Relaxed structures from a DFT study of Rh(CH2CHCH2)3 adsorbed on Rh(111) precovered with 3.8 NH per nm²

They can include metastable forms and reference structures, such as a clean host or a free molecule. Learned potentials proposed many of the starting structures, and made any amorphous part.

A slab (C9H21N6Rh101), relaxed in rev-vdW-DF2 with the first 50 atoms held:
137
Lattice="13.4753 0 0 -6.7377 11.67 0 0 0 27.5" pbc="T T F"
Rh 0 1.556 6
Rh 2.695 1.556 6
Rh 5.39 1.556 6
Rh 8.085 1.556 6
Rh 10.78 1.556 6
Rh -1.347 3.89 6
Rh 1.348 3.89 6
Rh 4.043 3.89 6
Rh 6.738 3.89 6
Rh 9.433 3.89 6
Rh -2.695 6.224 6
Rh 0 6.224 6
Rh 2.695 6.224 6
Rh 5.39 6.224 6
Rh 8.085 6.224 6
Rh -4.043 8.558 6
Rh -1.347 8.558 6
Rh 1.348 8.558 6
Rh 4.043 8.558 6
Rh 6.738 8.558 6
Rh -5.39 10.892 6
Rh -2.695 10.892 6
Rh 0 10.892 6
Rh 2.695 10.892 6
Rh 5.39 10.892 6
Rh 1.348 0.778 8.2
Rh 4.043 0.778 8.2
Rh 6.738 0.778 8.2
Rh 9.433 0.778 8.2
Rh 12.128 0.778 8.2
Rh 0 3.112 8.2
Rh 2.695 3.112 8.2
Rh 5.39 3.112 8.2
Rh 8.085 3.112 8.2
Rh 10.78 3.112 8.2
Rh -1.347 5.446 8.2
Rh 1.348 5.446 8.2
Rh 4.043 5.446 8.2
Rh 6.738 5.446 8.2
Rh 9.433 5.446 8.2
Rh -2.695 7.78 8.2
Rh 0 7.78 8.2
Rh 2.695 7.78 8.2
Rh 5.39 7.78 8.2
Rh 8.085 7.78 8.2
Rh -4.043 10.114 8.2
Rh -1.347 10.114 8.2
Rh 1.348 10.114 8.2
Rh 4.043 10.114 8.2
Rh 6.738 10.114 8.2
Rh 2.69 0.003 10.331
Rh 5.384 4.674 10.334
Rh 1.35 7 10.332
Rh 9.428 7 10.33
Rh 5.392 9.335 10.329
Rh 0.009 0.002 10.391
Rh 5.38 0.005 10.354
Rh 8.086 0.003 10.352
Rh 1.35 2.334 10.364
Rh 4.044 2.342 10.376
Rh 6.741 2.336 10.378
Rh 9.432 2.326 10.378
Rh 12.124 2.329 10.371
Rh 0.002 4.672 10.371
Rh 2.688 4.678 10.399
Rh 8.086 4.669 10.381
Rh 10.773 4.66 10.379
Rh -1.351 7.003 10.377
Rh 4.038 7 10.406
Rh 6.736 7.002 10.399
Rh -2.706 9.334 10.371
Rh 0.001 9.326 10.353
Rh 2.702 9.347 10.396
Rh 8.081 9.338 10.403
Rh 4.05 11.665 10.373
Rh 5.404 1.538 12.498
Rh 9.439 3.863 12.52
Rh -1.347 8.597 12.512
Rh -0.026 10.878 12.508
Rh 2.652 10.903 12.545
Rh 10.754 1.531 12.628
Rh -0.039 1.559 12.612
Rh 2.733 1.571 12.633
Rh 8.051 1.571 12.621
Rh 1.36 3.849 12.623
Rh -1.365 3.918 12.632
Rh 3.992 3.872 12.627
Rh 6.768 3.877 12.613
Rh -2.646 6.189 12.618
Rh 2.67 6.236 12.606
Rh 5.384 6.208 12.604
Rh 8.09 6.228 12.609
Rh -0.034 6.252 12.632
Rh -4.043 8.542 12.602
Rh 1.345 8.599 12.615
Rh 4.048 8.572 12.612
Rh 6.734 8.557 12.607
Rh -5.374 10.911 12.596
Rh -2.654 10.858 12.629
Rh 5.406 10.935 12.595
N -0.022 3.114 13.844
N 5.388 4.632 13.805
N -4.004 6.977 13.81
N 1.327 7.037 13.82
N 5.396 9.374 13.813
N -4.006 11.664 13.814
H 2.577 11.228 14.575
C 10.583 1.351 14.734
C 9.312 0.653 14.836
C 8.06 1.386 14.805
H 5.389 4.653 14.831
H -4.012 6.988 14.836
H 1.327 7.055 14.848
H 5.422 9.37 14.84
H -4.007 11.652 14.841
H 7.096 0.872 14.91
H -0.015 3.116 14.871
H 11.46 0.78 15.066
H 10.571 2.38 15.117
H 0.481 10.205 15.074
H 8.083 2.422 15.155
H 2.675 9.311 15.786
C 0.716 10.146 16.149
C 1.97 9.642 16.557
H -1.005 11.321 16.745
Rh 8.521 0.17 16.897
C -0.121 10.787 17.104
H 9.342 2.881 17.325
H 2.119 9.233 17.558
H 10.599 1.603 17.776
C 9.546 1.899 17.755
H -0.183 10.413 18.128
C 8.638 1.319 18.673
H 7.713 1.821 18.964
C 2.139 11.62 18.989
H 3.17 11.263 19.082
H 1.409 11.072 19.59

A slab (C9H21N6Rh101), relaxed in rev-vdW-DF2 with the first 50 atoms held:
137
Lattice="13.4753 0 0 -6.7377 11.67 0 0 0 27.5" pbc="T T F"
Rh 0 1.556 6
Rh 2.695 1.556 6
Rh 5.39 1.556 6
Rh 8.085 1.556 6
Rh 10.78 1.556 6
Rh -1.347 3.89 6
Rh 1.348 3.89 6
Rh 4.043 3.89 6
Rh 6.738 3.89 6
Rh 9.433 3.89 6
Rh -2.695 6.224 6
Rh 0 6.224 6
Rh 2.695 6.224 6
Rh 5.39 6.224 6
Rh 8.085 6.224 6
Rh -4.043 8.558 6
Rh -1.347 8.558 6
Rh 1.348 8.558 6
Rh 4.043 8.558 6
Rh 6.738 8.558 6
Rh -5.39 10.892 6
Rh -2.695 10.892 6
Rh 0 10.892 6
Rh 2.695 10.892 6
Rh 5.39 10.892 6
Rh 1.348 0.778 8.2
Rh 4.043 0.778 8.2
Rh 6.738 0.778 8.2
Rh 9.433 0.778 8.2
Rh 12.128 0.778 8.2
Rh 0 3.112 8.2
Rh 2.695 3.112 8.2
Rh 5.39 3.112 8.2
Rh 8.085 3.112 8.2
Rh 10.78 3.112 8.2
Rh -1.347 5.446 8.2
Rh 1.348 5.446 8.2
Rh 4.043 5.446 8.2
Rh 6.738 5.446 8.2
Rh 9.433 5.446 8.2
Rh -2.695 7.78 8.2
Rh 0 7.78 8.2
Rh 2.695 7.78 8.2
Rh 5.39 7.78 8.2
Rh 8.085 7.78 8.2
Rh -4.043 10.114 8.2
Rh -1.347 10.114 8.2
Rh 1.348 10.114 8.2
Rh 4.043 10.114 8.2
Rh 6.738 10.114 8.2
Rh 8.085 0.002 10.32
Rh 8.084 4.67 10.333
Rh -2.7 9.337 10.333
Rh 5.393 9.336 10.338
Rh 5.396 0.001 10.38
Rh 10.778 0.002 10.377
Rh -1.349 2.347 10.387
Rh 1.349 2.332 10.351
Rh 4.043 2.333 10.373
Rh 6.74 2.328 10.38
Rh 9.432 2.332 10.378
Rh -2.692 4.667 10.384
Rh -0.007 4.663 10.368
Rh 2.693 4.664 10.355
Rh 5.394 4.665 10.365
Rh -1.353 7.003 10.364
Rh 1.346 7.001 10.366
Rh 4.049 7.007 10.359
Rh 6.731 7.003 10.395
Rh 9.425 7.003 10.377
Rh -0.001 9.34 10.382
Rh 2.695 9.343 10.377
Rh 8.079 9.341 10.394
Rh -4.039 11.666 10.365
Rh 6.735 11.664 10.362
Rh 5.333 1.588 12.529
Rh 10.823 1.566 12.522
Rh 1.327 3.903 12.503
Rh -2.684 6.227 12.492
Rh 0.008 6.232 12.549
Rh 1.358 8.511 12.526
Rh -0.021 1.55 12.618
Rh 8.077 1.55 12.606
Rh 2.716 1.572 12.63
Rh 4.032 3.861 12.632
Rh 6.743 3.853 12.612
Rh 9.437 3.865 12.583
Rh 2.684 6.244 12.616
Rh 5.36 6.205 12.6
Rh 8.07 6.264 12.634
Rh -4.083 8.548 12.63
Rh -1.309 8.546 12.613
Rh 6.763 8.543 12.626
Rh 4.004 8.585 12.615
Rh -5.388 10.925 12.601
Rh -2.659 10.898 12.613
Rh -0.001 10.896 12.605
Rh 2.684 10.898 12.603
Rh 5.346 10.909 12.62
Rh -1.346 3.888 12.742
N 1.349 0.808 13.84
N 8.096 4.669 13.802
N 4.012 5.431 13.836
N -2.688 9.317 13.8
N 5.389 9.333 13.806
N 1.344 11.668 13.819
H -0.389 6.434 14.661
C -1.922 3.975 14.849
C -0.503 4.209 14.841
H 8.072 4.64 14.829
H -2.685 9.335 14.828
H 5.363 9.348 14.833
H 1.342 11.661 14.846
H 1.353 0.769 14.866
H -2.627 4.807 14.92
H 4.038 5.45 14.863
H 0.138 3.342 15.035
C 0.088 5.519 15.077
H 1.178 5.571 15.143
H 11.177 2.998 15.158
H -2.819 6.836 15.755
H -1.541 7.966 16.451
C -2.108 7.039 16.566
Rh -0.954 5.228 16.923
H 1.532 4.029 16.976
H 9.857 4.88 17.286
H -0.309 2.499 17.733
C 0.807 4.359 17.726
H 1.454 6.442 17.687
C -2.356 6.547 17.88
C -2.93 5.274 18.038
C -0.232 3.506 18.147
C 0.733 5.739 18.11
H -1.937 7.066 18.747
H 10.468 4.828 19.03
H -0.707 3.655 19.118
H 0.379 5.996 19.114

A slab (C9H21N6Rh101), relaxed in rev-vdW-DF2 with the first 50 atoms held:
137
Lattice="13.4753 0 0 -6.7377 11.67 0 0 0 27.5" pbc="T T F"
Rh 0 1.556 6
Rh 2.695 1.556 6
Rh 5.39 1.556 6
Rh 8.085 1.556 6
Rh 10.78 1.556 6
Rh -1.347 3.89 6
Rh 1.348 3.89 6
Rh 4.043 3.89 6
Rh 6.738 3.89 6
Rh 9.433 3.89 6
Rh -2.695 6.224 6
Rh 0 6.224 6
Rh 2.695 6.224 6
Rh 5.39 6.224 6
Rh 8.085 6.224 6
Rh -4.043 8.558 6
Rh -1.347 8.558 6
Rh 1.348 8.558 6
Rh 4.043 8.558 6
Rh 6.738 8.558 6
Rh -5.39 10.892 6
Rh -2.695 10.892 6
Rh 0 10.892 6
Rh 2.695 10.892 6
Rh 5.39 10.892 6
Rh 1.348 0.778 8.2
Rh 4.043 0.778 8.2
Rh 6.738 0.778 8.2
Rh 9.433 0.778 8.2
Rh 12.128 0.778 8.2
Rh 0 3.112 8.2
Rh 2.695 3.112 8.2
Rh 5.39 3.112 8.2
Rh 8.085 3.112 8.2
Rh 10.78 3.112 8.2
Rh -1.347 5.446 8.2
Rh 1.348 5.446 8.2
Rh 4.043 5.446 8.2
Rh 6.738 5.446 8.2
Rh 9.433 5.446 8.2
Rh -2.695 7.78 8.2
Rh 0 7.78 8.2
Rh 2.695 7.78 8.2
Rh 5.39 7.78 8.2
Rh 8.085 7.78 8.2
Rh -4.043 10.114 8.2
Rh -1.347 10.114 8.2
Rh 1.348 10.114 8.2
Rh 4.043 10.114 8.2
Rh 6.738 10.114 8.2
Rh 5.389 4.67 10.333
Rh 9.431 7.001 10.324
Rh -0.003 9.333 10.349
Rh 5.391 9.333 10.329
Rh -4.046 11.666 10.333
Rh 5.377 0.003 10.353
Rh 8.085 0.004 10.353
Rh 1.341 2.332 10.381
Rh 4.041 2.337 10.373
Rh 6.743 2.335 10.385
Rh 9.434 2.328 10.375
Rh 12.125 2.332 10.381
Rh -2.692 4.667 10.376
Rh -0.001 4.672 10.359
Rh 2.691 4.673 10.379
Rh 8.084 4.672 10.381
Rh -1.351 7 10.386
Rh 1.349 7.001 10.362
Rh 4.045 7.003 10.373
Rh 6.737 7.003 10.395
Rh -5.386 9.332 10.405
Rh -2.702 9.327 10.4
Rh 2.694 9.355 10.398
Rh -6.732 11.667 10.368
Rh 4.044 11.665 10.373
Rh -0.035 1.528 12.516
Rh 5.396 1.542 12.502
Rh 9.43 3.868 12.521
Rh 2.722 6.242 12.52
Rh -0.027 10.938 12.512
Rh 2.645 10.887 12.52
Rh 2.694 1.599 12.636
Rh 8.059 1.575 12.625
Rh 10.798 1.558 12.637
Rh -1.381 3.886 12.612
Rh 1.376 3.871 12.624
Rh 3.996 3.862 12.637
Rh 6.765 3.886 12.61
Rh -2.729 6.204 12.6
Rh 5.385 6.208 12.6
Rh 8.073 6.237 12.61
Rh 3.992 8.536 12.625
Rh -4.042 8.551 12.603
Rh -1.325 8.592 12.622
Rh 1.367 8.558 12.632
Rh 6.714 8.563 12.603
Rh -5.38 10.899 12.601
Rh -2.652 10.866 12.624
Rh 5.393 10.92 12.599
Rh -0.01 6.224 12.719
N 2.722 0.006 13.803
N 0.001 4.567 13.846
N 5.384 4.638 13.809
N 9.427 6.999 13.827
N 5.351 9.351 13.804
N 0.01 7.85 13.877
H 2.544 11.345 14.578
C 9.318 0.773 14.793
C 10.619 1.412 14.753
C 8.089 1.53 14.84
H 5.396 4.665 14.835
H 5.364 9.353 14.831
H -4.028 11.649 14.829
H 7.102 1.057 14.887
H -0.011 4.521 14.872
H 9.427 7.006 14.853
H 0.011 7.89 14.904
H 11.461 0.793 15.086
H 8.144 2.577 15.146
H 0.267 10.512 15.057
H 10.646 2.434 15.151
H 2.37 9.394 15.718
C 0.508 10.405 16.128
C 1.713 9.778 16.506
H 5.644 0.053 16.767
Rh 8.48 0.315 16.884
C -0.254 11.108 17.103
H 9.202 3.031 17.438
H 1.835 9.337 17.497
H 10.527 1.779 17.751
C 9.465 2.034 17.799
H -0.324 10.735 18.128
C 8.624 1.361 18.714
C 2.19 11.655 18.94
H 3.237 11.335 18.983
H 7.691 1.806 19.068
H 1.502 11.045 19.53

A slab (C9H21N6Rh101), relaxed in rev-vdW-DF2 with the first 50 atoms held:
137
Lattice="13.4753 0 0 -6.7377 11.67 0 0 0 27.5" pbc="T T F"
Rh 0 1.556 6
Rh 2.695 1.556 6
Rh 5.39 1.556 6
Rh 8.085 1.556 6
Rh 10.78 1.556 6
Rh -1.347 3.89 6
Rh 1.348 3.89 6
Rh 4.043 3.89 6
Rh 6.738 3.89 6
Rh 9.433 3.89 6
Rh -2.695 6.224 6
Rh 0 6.224 6
Rh 2.695 6.224 6
Rh 5.39 6.224 6
Rh 8.085 6.224 6
Rh -4.043 8.558 6
Rh -1.347 8.558 6
Rh 1.348 8.558 6
Rh 4.043 8.558 6
Rh 6.738 8.558 6
Rh -5.39 10.892 6
Rh -2.695 10.892 6
Rh 0 10.892 6
Rh 2.695 10.892 6
Rh 5.39 10.892 6
Rh 1.348 0.778 8.2
Rh 4.043 0.778 8.2
Rh 6.738 0.778 8.2
Rh 9.433 0.778 8.2
Rh 12.128 0.778 8.2
Rh 0 3.112 8.2
Rh 2.695 3.112 8.2
Rh 5.39 3.112 8.2
Rh 8.085 3.112 8.2
Rh 10.78 3.112 8.2
Rh -1.347 5.446 8.2
Rh 1.348 5.446 8.2
Rh 4.043 5.446 8.2
Rh 6.738 5.446 8.2
Rh 9.433 5.446 8.2
Rh -2.695 7.78 8.2
Rh 0 7.78 8.2
Rh 2.695 7.78 8.2
Rh 5.39 7.78 8.2
Rh 8.085 7.78 8.2
Rh -4.043 10.114 8.2
Rh -1.347 10.114 8.2
Rh 1.348 10.114 8.2
Rh 4.043 10.114 8.2
Rh 6.738 10.114 8.2
Rh 4.038 2.331 10.33
Rh 9.435 2.33 10.331
Rh 10.777 4.665 10.349
Rh 6.737 7.01 10.333
Rh -2.698 9.337 10.326
Rh 2.698 9.337 10.326
Rh 6.737 11.666 10.326
Rh 5.383 -0.001 10.372
Rh 1.349 2.332 10.397
Rh 6.737 2.342 10.374
Rh 12.126 2.323 10.374
Rh -0.003 4.671 10.362
Rh 2.689 4.661 10.365
Rh 5.394 4.668 10.374
Rh 8.08 4.667 10.374
Rh -4.043 7.009 10.375
Rh -1.341 7.001 10.397
Rh 1.339 7.002 10.396
Rh 4.04 7.007 10.375
Rh -5.39 9.338 10.404
Rh 0.001 9.342 10.378
Rh 5.391 9.337 10.402
Rh -4.045 11.668 10.396
Rh 1.352 11.667 10.371
Rh 4.044 11.668 10.397
Rh -1.34 3.893 12.491
Rh 6.734 3.895 12.496
Rh -2.719 6.178 12.522
Rh 2.722 6.197 12.512
Rh -0.001 10.941 12.526
Rh 5.424 1.529 12.624
Rh 8.049 1.537 12.621
Rh -0.017 1.59 12.622
Rh 2.712 1.566 12.596
Rh 10.76 1.565 12.607
Rh 1.309 3.898 12.569
Rh 4.046 3.93 12.617
Rh 9.427 3.93 12.637
Rh 5.345 6.212 12.63
Rh 8.132 6.208 12.626
Rh 6.732 8.537 12.605
Rh -4.032 8.564 12.607
Rh -1.313 8.551 12.603
Rh 1.31 8.553 12.618
Rh 4.031 8.566 12.611
Rh -5.397 10.902 12.608
Rh -2.703 10.882 12.602
Rh 2.689 10.883 12.598
Rh 5.393 10.907 12.605
Rh -0.002 6.241 12.742
N 0.001 0.019 13.826
N 9.4 2.345 13.813
N 4.074 2.352 13.805
N 6.743 6.961 13.807
N -2.665 9.321 13.816
N 2.668 9.328 13.822
H 0.667 3.546 14.532
H 4.087 2.331 14.832
H 9.39 2.318 14.84
H -1.44 5.512 14.842
C 0.781 5.778 14.83
H 6.743 6.969 14.834
H -2.689 9.344 14.843
H 2.69 9.367 14.848
C -0.595 6.205 14.866
H 6.732 11.665 14.853
C 1.228 4.402 14.976
H 1.527 6.545 15.071
H 2.294 4.249 15.152
H -0.816 7.225 15.187
H -0.786 2.363 15.5
H 10.81 3.957 15.863
C -0.938 2.81 16.491
C -2.003 3.705 16.698
Rh 0.021 4.698 16.759
H 0.952 2.116 17.324
H 2.603 5.842 17.305
C 0.053 2.704 17.523
H 0.582 7.274 17.606
H 11.071 3.878 17.697
C 1.753 5.455 17.872
C 0.628 6.29 18.086
H -0.26 2.717 18.572
H 1.993 4.669 18.591
C -0.534 5.743 18.668
H -1.45 6.335 18.7
H -0.449 4.96 19.426

A slab (C9H21N6Rh101), relaxed in rev-vdW-DF2 with the first 50 atoms held:
137
Lattice="13.4753 0 0 -6.7377 11.67 0 0 0 27.5" pbc="T T F"
Rh 0 1.556 6
Rh 2.695 1.556 6
Rh 5.39 1.556 6
Rh 8.085 1.556 6
Rh 10.78 1.556 6
Rh -1.347 3.89 6
Rh 1.348 3.89 6
Rh 4.043 3.89 6
Rh 6.738 3.89 6
Rh 9.433 3.89 6
Rh -2.695 6.224 6
Rh 0 6.224 6
Rh 2.695 6.224 6
Rh 5.39 6.224 6
Rh 8.085 6.224 6
Rh -4.043 8.558 6
Rh -1.347 8.558 6
Rh 1.348 8.558 6
Rh 4.043 8.558 6
Rh 6.738 8.558 6
Rh -5.39 10.892 6
Rh -2.695 10.892 6
Rh 0 10.892 6
Rh 2.695 10.892 6
Rh 5.39 10.892 6
Rh 1.348 0.778 8.2
Rh 4.043 0.778 8.2
Rh 6.738 0.778 8.2
Rh 9.433 0.778 8.2
Rh 12.128 0.778 8.2
Rh 0 3.112 8.2
Rh 2.695 3.112 8.2
Rh 5.39 3.112 8.2
Rh 8.085 3.112 8.2
Rh 10.78 3.112 8.2
Rh -1.347 5.446 8.2
Rh 1.348 5.446 8.2
Rh 4.043 5.446 8.2
Rh 6.738 5.446 8.2
Rh 9.433 5.446 8.2
Rh -2.695 7.78 8.2
Rh 0 7.78 8.2
Rh 2.695 7.78 8.2
Rh 5.39 7.78 8.2
Rh 8.085 7.78 8.2
Rh -4.043 10.114 8.2
Rh -1.347 10.114 8.2
Rh 1.348 10.114 8.2
Rh 4.043 10.114 8.2
Rh 6.738 10.114 8.2
Rh 2.693 -0.001 10.324
Rh 9.431 2.335 10.338
Rh 5.39 4.671 10.329
Rh -0.001 9.337 10.338
Rh 5.392 9.335 10.336
Rh 5.388 0 10.366
Rh 10.775 0 10.38
Rh 13.473 0 10.372
Rh 1.343 2.324 10.364
Rh 4.05 2.331 10.382
Rh 6.739 2.34 10.37
Rh 12.118 2.341 10.37
Rh 0.001 4.668 10.352
Rh 2.703 4.676 10.366
Rh 8.078 4.666 10.379
Rh 10.777 4.665 10.37
Rh -4.042 7 10.357
Rh -1.346 7.006 10.369
Rh 1.338 7.007 10.37
Rh 4.044 7.004 10.377
Rh 6.733 7 10.386
Rh -5.392 9.338 10.383
Rh -2.698 9.34 10.374
Rh 2.693 9.34 10.382
Rh 1.354 11.667 10.377
Rh 5.425 1.537 12.526
Rh -0.046 1.587 12.533
Rh 1.397 3.861 12.538
Rh 8.133 6.236 12.534
Rh 2.646 6.25 12.532
Rh -4.029 8.509 12.534
Rh 2.695 10.893 12.502
Rh 8.04 1.541 12.628
Rh 2.686 1.609 12.625
Rh 10.82 1.552 12.623
Rh -1.311 3.89 12.62
Rh 3.997 3.876 12.635
Rh 6.726 3.899 12.604
Rh 9.389 3.898 12.619
Rh -2.706 6.231 12.647
Rh 0.019 6.194 12.618
Rh 5.381 6.218 12.604
Rh 1.369 8.527 12.626
Rh 4.017 8.534 12.628
Rh 6.779 8.534 12.618
Rh -1.376 8.591 12.619
Rh -5.394 10.9 12.589
Rh -2.703 10.893 12.586
Rh -0.01 10.938 12.627
Rh 5.399 10.928 12.624
N 2.693 0.02 13.773
N 9.431 2.31 13.8
N 5.367 4.66 13.814
N -1.341 5.444 13.837
N 5.401 9.333 13.793
N 0.016 9.352 13.802
H 9.426 2.315 14.827
H 5.371 4.665 14.841
H 5.425 9.335 14.822
H -0.009 9.363 14.83
H -4.04 11.662 14.813
H -1.335 5.447 14.864
H -2.621 10.026 15.631
H -5.211 9.438 15.677
H -6.059 11.079 15.717
H -1.622 11.57 15.799
H 1.483 1.943 15.94
H 3.323 1.867 15.864
C -5.54 10.293 16.275
C -2.227 10.804 16.292
C 2.42 1.742 16.467
Rh -4.024 11.427 17.52
C -5.76 10.14 17.657
C -2.051 10.548 17.666
H -3.335 8.808 17.816
C 2.478 1.881 17.866
H 0.126 0.425 18.048
H 4.617 1.616 18.107
H 7.924 9.18 18.133
H -1.348 11.153 18.243
C -2.94 9.679 18.346
H 1.573 2.131 18.424
C -6.021 11.275 18.465
C 3.638 1.472 18.572
H -2.855 9.569 19.428
H -6.088 11.154 19.547
H 3.631 1.491 19.663

A slab (C9H21N6Rh101), relaxed in rev-vdW-DF2 with the first 50 atoms held:
137
Lattice="13.4753 0 0 -6.7377 11.67 0 0 0 27.5" pbc="T T F"
Rh 0 1.556 6
Rh 2.695 1.556 6
Rh 5.39 1.556 6
Rh 8.085 1.556 6
Rh 10.78 1.556 6
Rh -1.347 3.89 6
Rh 1.348 3.89 6
Rh 4.043 3.89 6
Rh 6.738 3.89 6
Rh 9.433 3.89 6
Rh -2.695 6.224 6
Rh 0 6.224 6
Rh 2.695 6.224 6
Rh 5.39 6.224 6
Rh 8.085 6.224 6
Rh -4.043 8.558 6
Rh -1.347 8.558 6
Rh 1.348 8.558 6
Rh 4.043 8.558 6
Rh 6.738 8.558 6
Rh -5.39 10.892 6
Rh -2.695 10.892 6
Rh 0 10.892 6
Rh 2.695 10.892 6
Rh 5.39 10.892 6
Rh 1.348 0.778 8.2
Rh 4.043 0.778 8.2
Rh 6.738 0.778 8.2
Rh 9.433 0.778 8.2
Rh 12.128 0.778 8.2
Rh 0 3.112 8.2
Rh 2.695 3.112 8.2
Rh 5.39 3.112 8.2
Rh 8.085 3.112 8.2
Rh 10.78 3.112 8.2
Rh -1.347 5.446 8.2
Rh 1.348 5.446 8.2
Rh 4.043 5.446 8.2
Rh 6.738 5.446 8.2
Rh 9.433 5.446 8.2
Rh -2.695 7.78 8.2
Rh 0 7.78 8.2
Rh 2.695 7.78 8.2
Rh 5.39 7.78 8.2
Rh 8.085 7.78 8.2
Rh -4.043 10.114 8.2
Rh -1.347 10.114 8.2
Rh 1.348 10.114 8.2
Rh 4.043 10.114 8.2
Rh 6.738 10.114 8.2
Rh 10.778 0.004 10.329
Rh 6.74 2.334 10.329
Rh 2.705 4.662 10.349
Rh 10.769 4.672 10.333
Rh 6.74 7 10.334
Rh -0.004 9.34 10.332
Rh 0 0.005 10.377
Rh 2.699 0.012 10.379
Rh 8.081 0.002 10.403
Rh 1.353 2.329 10.356
Rh 4.052 2.332 10.382
Rh 9.432 2.335 10.399
Rh 12.122 2.332 10.382
Rh -0.01 4.67 10.354
Rh 5.392 4.656 10.397
Rh 8.084 4.674 10.406
Rh -1.355 7.004 10.375
Rh 1.347 7.007 10.368
Rh 4.05 7.001 10.363
Rh 9.419 7.007 10.398
Rh -5.391 9.337 10.373
Rh -2.695 9.339 10.364
Rh 2.692 9.345 10.371
Rh 5.385 9.336 10.376
Rh -1.344 11.662 10.391
Rh 0.039 1.57 12.521
Rh 1.295 3.9 12.501
Rh 0.017 6.211 12.498
Rh 2.692 6.234 12.54
Rh 4.007 8.537 12.514
Rh 5.359 1.519 12.595
Rh 10.782 1.549 12.608
Rh 8.087 1.558 12.607
Rh -1.317 3.872 12.622
Rh 3.993 3.906 12.595
Rh 6.732 3.879 12.602
Rh 9.447 3.904 12.607
Rh 5.359 6.203 12.616
Rh 8.067 6.242 12.604
Rh -2.704 6.279 12.627
Rh -1.342 8.519 12.634
Rh 1.394 8.538 12.625
Rh -3.999 8.574 12.623
Rh 6.7 8.581 12.629
Rh -5.421 10.905 12.637
Rh -2.721 10.937 12.615
Rh -0.009 10.868 12.599
Rh 2.709 10.9 12.604
Rh 5.445 10.868 12.616
Rh 2.698 1.632 12.667
N 6.71 2.311 13.806
N -2.664 4.69 13.807
N 6.705 7.012 13.815
N 0.026 9.304 13.814
N -4.056 10.139 13.844
N 4.085 11.65 13.809
H 2.965 5.734 14.63
C 2.945 2.225 14.695
C 3.507 3.587 14.694
H 6.726 2.293 14.834
H 1.569 4.568 14.814
H -2.673 4.677 14.834
H 6.71 7.029 14.843
H 0.04 9.3 14.841
H 4.078 11.656 14.836
H -4.058 10.135 14.871
H 4.55 3.668 15.032
C 2.643 4.739 15.027
H 3.607 1.454 15.112
H 1.918 2.145 15.081
H 5.281 5.548 15.833
H 3.644 7.406 15.84
H 0.206 5.598 16.372
H 0.776 3.201 16.624
C 4.806 5.828 16.781
C 3.816 6.851 16.768
Rh 2.897 4.921 17.084
C 0.783 5.284 17.246
C 1.061 3.898 17.419
H 3.569 7.392 17.687
H 5.602 4.116 17.861
C 4.949 4.988 17.909
H 0.704 5.947 18.114
C 1.94 3.465 18.437
H 2.267 2.425 18.465
H 4.772 5.388 18.912
H 1.979 3.998 19.392
